Relaxed crystal structures

BaIn2RuO6 (P63/mmc), relaxed in r2SCAN:
{"group": "P6_3/mmc", "cell": {"a": 5.707, "c": 10.844}, "sites": [["Ba", "2b", 0, 0, 0.25], ["In", "4f", "1/3", "2/3", 0.527], ["Ru", "2c", "1/3", "2/3", 0.25], ["O", "12k", 0.4829, 0.9658, 0.126]]}

BaIn2RuO6 (Pnma), relaxed in r2SCAN:
{"group": "Pnma", "cell": {"a": 9.929, "b": 9.577, "c": 11.527}, "sites": [["Ba", "8d", 0.7554, 0.0536, 0.6516], ["Ru", "4c", 0.4214, 0.75, 0.1054], ["In", "8d", 0.424, 0.0872, 0.1102], ["Ru", "4c", 0.4324, 0.75, 0.6172], ["In", "8d", 0.4243, 0.0874, 0.6038], ["O", "4c", 0.221, 0.75, 0.1571], ["O", "8d", 0.2045, 0.0899, 0.1386], ["O", "4c", 0.1011, 0.75, 0.4704], ["O", "8d", 0.1137, 0.0921, 0.4975], ["O", "4c", 0.4965, 0.75, 0.7802], ["O", "8d", 0.523, 0.0922, 0.7831], ["O", "4c", 0.4202, 0.75, 0.4417], ["O", "8d", 0.4405, 0.0926, 0.4175]]}

BaIn2RuO6 (C2/m), relaxed in r2SCAN:
{"group": "C2/m", "cell": {"a": 5.414, "b": 9.76, "c": 6.546, "beta": 107.64}, "sites": [["Ba", "2c", 0, 0, 0.5], ["Ru", "2b", 0, 0.5, 0], ["In", "4g", 0, 0.1706, 0], ["O", "4i", 0.2503, 0, 0.1699], ["O", "8j", 0.2176, 0.345, 0.1731]]}

BaIn2RuO6 (R3), relaxed in r2SCAN:
{"group": "R3", "cell": {"a": 5.626, "c": 116.265}, "sites": [["Ba", "3a", 0, 0, 0.02], ["Ba", "3a", 0, 0, 0.7114], ["Ba", "3a", 0, 0, 0.066], ["Ba", "3a", 0, 0, 0.4202], ["Ba", "3a", 0, 0, 0.107], ["Ba", "3a", 0, 0, 0.7952], ["Ba", "3a", 0, 0, 0.1477], ["Ba", "3a", 0, 0, 0.5023], ["Ru", "3a", 0, 0, 0.6813], ["Ru", "3a", 0, 0, 0.3665], ["Ru", "3a", 0, 0, 0.3897], ["Ru", "3a", 0, 0, 0.7422], ["Ru", "3a", 0, 0, 0.765], ["Ru", "3a", 0, 0, 0.451], ["Ru", "3a", 0, 0, 0.4735], ["Ru", "3a", 0, 0, 0.8265], ["In", "3a", 0, 0, 0.1815], ["In", "3a", 0, 0, 0.8526], ["In", "3a", 0, 0, 0.5355], ["In", "3a", 0, 0, 0.2078], ["In", "3a", 0, 0, 0.8888], ["In", "3a", 0, 0, 0.562], ["In", "3a", 0, 0, 0.2426], ["In", "3a", 0, 0, 0.9155], ["In", "3a", 0, 0, 0.5964], ["In", "3a", 0, 0, 0.2693], ["In", "3a", 0, 0, 0.9503], ["In", "3a", 0, 0, 0.6229], ["In", "3a", 0, 0, 0.3039], ["In", "3a", 0, 0, 0.977], ["In", "3a", 0, 0, 0.6566], ["In", "3a", 0, 0, 0.331], ["O", "9b", 0.4646, 0.0082, 0.0249], ["O", "9b", 0.1914, 0.3649, 0.0449], ["O", "9b", 0.495, -0.0008, 0.0659], ["O", "9b", 0.8227, 0.6423, 0.087], ["O", "9b", 0.4975, -0.0012, 0.1081], ["O", "9b", 0.1808, 0.3555, 0.129], ["O", "9b", 0.4883, 0.0014, 0.1501], ["O", "9b", 0.8491, 0.6433, 0.1715], ["O", "9b", 0.2986, -0.0093, 0.1936], ["O", "9b", 0.0357, 0.6674, 0.2147], ["O", "9b", 0.9621, 0.3321, 0.2352], ["O", "9b", 0.7029, -0.0013, 0.2557], ["O", "9b", 0.6298, 0.6657, 0.2762], ["O", "9b", 0.3707, 0.335, 0.2967], ["O", "9b", 0.294, 0.0043, 0.3171], ["O", "9b", 0.056, 0.6663, 0.3373]]}

BaIn2RuO6 (P-1), relaxed in r2SCAN:
{"group": "P-1", "cell": {"a": 5.621, "b": 5.843, "c": 18.671, "alpha": 87.94, "beta": 88.64, "gamma": 61.12}, "sites": [["Ba", "2i", 0.2858, 0.3665, 0.318], ["Ba", "2i", 0.3406, 0.3315, 0.5544], ["In", "2i", 0.0716, 0.8539, 0.8116], ["In", "2i", 0.3072, 0.3878, 0.1118], ["In", "2i", 0.3641, 0.2819, 0.7611], ["In", "2i", 0.3974, 0.1964, 0.9261], ["Ru", "1a", 0, 0, 0], ["Ru", "1b", 0, 0, 0.5], ["Ru", "2i", 0.0486, 0.9791, 0.6378], ["O", "2i", 0.013, 0.6921, 0.0466], ["O", "2i", 0.0434, 0.4516, 0.198], ["O", "2i", 0.1322, 0.1679, 0.4245], ["O", "2i", 0.1471, 0.7067, 0.4284], ["O", "2i", 0.1547, 0.0769, 0.0903], ["O", "2i", 0.2131, 0.8949, 0.2748], ["O", "2i", 0.2481, 0.1446, 0.6747], ["O", "2i", 0.2425, 0.6623, 0.701], ["O", "2i", 0.3294, 0.8346, 0.562], ["O", "2i", 0.3718, 0.9766, 0.8309], ["O", "2i", 0.4113, 0.8141, 0.976], ["O", "2i", 0.4387, 0.462, 0.8525]]}
